Relaxed surfaces of Ni2K2Ti2O7 (P-31m)

Miller indices refer to the conventional cell with roughly a = 5.2 Å, c = 7.0 Å. A slab's termination, or an adsorbate's site, needn't be the most stable one. Unless it was free, the lattice is the bulk crystal's, which may come from another functional.

A (10-11) slab (6 K, 6 Ni, 21 O and 6 Ti atoms), relaxed in r2SCAN+U with the first 13 atoms held:
39
Lattice="5.2409 0 0 2.6205 8.2702 0 0 0 28.2046" pbc="T T F"
O 3.503 1.465 12.836
K 5.241 7.008 12.838
O 4.385 4.273 12.852
Ti 2.62 4.619 13.079
Ni 5.241 2.458 13.47
O 0.882 0.652 14.075
O 1.738 3.434 14.129
O 2.62 6.178 14.102
Ni 2.62 1.628 14.735
Ti 2.62 7.738 15.126
O 4.359 2.621 15.368
K 5.241 5.348 15.367
O 6.097 8.083 15.353
K 2.476 7.474 6.85
O 4.938 7.357 7.554
O 7.153 6.484 9.086
Ti 5.412 6.981 9.185
Ni 2.727 4.972 9.939
O 4.501 5.676 10.143
O 3.486 3.18 10.341
O 2.672 0.193 10.394
Ni 5.22 4.049 11.064
K 2.659 8.052 11.237
Ti 2.653 1.846 11.263
O 0.923 2.329 11.555
O 1.685 5.114 11.593
O 3.556 7.243 16.611
O 1.697 1.757 16.65
Ti 5.208 2.24 16.942
K 2.581 4.304 16.967
Ni 2.642 0.036 17.141
O 5.189 3.892 17.811
O 4.376 0.906 17.864
O 5.982 6.68 18.061
Ni 2.514 7.385 18.266
Ti 5.07 5.375 19.019
O 3.33 5.872 19.119
O 5.545 4.999 20.65
K 2.766 4.881 21.355

A (10-10) slab (6 K, 6 Ni, 21 O and 6 Ti atoms), relaxed in r2SCAN+U:
39
Lattice="5.2409 0 0 0 6.9135 0 0 0 27.6938" pbc="T T F"
K 0 3.457 7.331
O 1.411 1.331 7.83
O 3.83 5.582 7.83
Ni 0 0 8.088
O 4.179 1.085 9.29
Ti 2.433 1.616 9.294
Ti 2.808 5.297 9.294
O 1.062 5.828 9.29
O 2.62 3.457 9.442
K 0 3.457 10.679
Ni 0 0 10.889
O 1.651 1.21 10.874
O 3.59 5.704 10.874
Ni 2.62 0 12.339
O 4.333 1.18 12.321
K 2.62 3.457 12.314
O 0.908 5.734 12.321
O 1.742 1.157 13.845
Ti 5.228 1.599 13.845
O 0 3.457 13.845
Ti 0.013 5.314 13.845
O 3.499 5.756 13.845
Ni 2.62 0 15.351
O 4.333 1.18 15.369
K 2.62 3.457 15.376
O 0.908 5.734 15.369
Ni 0 0 16.801
O 1.65 1.21 16.816
O 3.591 5.703 16.816
K 0 3.457 17.012
O 2.62 3.457 18.248
O 4.178 1.084 18.401
Ti 2.433 1.616 18.397
Ti 2.808 5.297 18.397
O 1.063 5.829 18.401
Ni 0 0 19.603
O 1.411 1.332 19.861
O 3.83 5.582 19.861
K 0 3.457 20.361

A (20-21) slab (10 K, 10 Ni, 35 O and 10 Ti atoms), relaxed in r2SCAN+U with the first 29 atoms held:
65
Lattice="5.2409 0 0 2.6205 14.5529 0 0 0 28.5101" pbc="T T F"
O 3.503 3.557 12.105
O 2.62 8.437 12.099
O 6.979 13.318 12.092
Ni 5.241 4.681 12.458
Ti 2.62 10.21 12.681
K 2.62 0.925 12.818
O 1.738 5.796 12.84
O 6.097 10.603 12.81
O 0.882 3.095 13.514
K 5.241 7.966 13.536
O 4.385 12.841 13.544
Ti 2.62 13.234 13.673
Ni 2.62 4.209 13.896
O 4.359 5.333 14.249
O 5.241 0.453 14.255
O 3.503 10.126 14.262
Ni 5.241 11.25 14.614
Ti 5.241 2.226 14.837
O 3.476 2.618 14.966
K 2.62 7.494 14.974
O 6.979 12.364 14.996
O 1.765 4.857 15.7
O 6.123 9.664 15.67
K 5.241 14.534 15.692
Ti 5.241 5.249 15.829
Ni 2.62 10.778 16.052
O 0.882 2.142 16.418
O 5.241 7.022 16.411
O 4.359 11.902 16.405
K 5.141 0.038 6.869
O 4.98 14.492 7.602
O 3.762 4.411 9.295
O 7.217 14.017 9.28
Ti 5.464 14.507 9.267
Ni 5.265 5.488 9.84
O 1.485 6.817 9.985
O 2.713 1.65 10.088
Ti 2.766 3.509 10.441
K 5.091 8.877 10.382
Ni 2.766 12.795 10.499
O 4.564 13.446 10.518
O 1.04 4.073 10.695
K 5.332 1.592 10.927
O 4.308 6.309 11.356
O 3.501 11.133 11.356
Ti 2.505 6.667 11.452
Ni 5.234 12.195 11.877
Ni 2.627 3.264 16.633
Ti 5.357 8.792 17.058
O 4.36 4.326 17.154
O 3.553 9.15 17.154
K 2.529 13.866 17.585
O 6.821 11.384 17.814
O 3.295 2.013 17.992
Ni 5.093 2.662 18.01
K 2.77 6.581 18.129
Ti 5.096 11.949 18.069
O 5.15 13.807 18.425
O 6.376 8.641 18.525
Ni 2.596 9.97 18.669
Ti 2.396 0.951 19.243
O 0.642 1.439 19.227
O 4.1 11.045 19.214
O 2.877 0.974 20.909
K 5.336 0.879 21.641
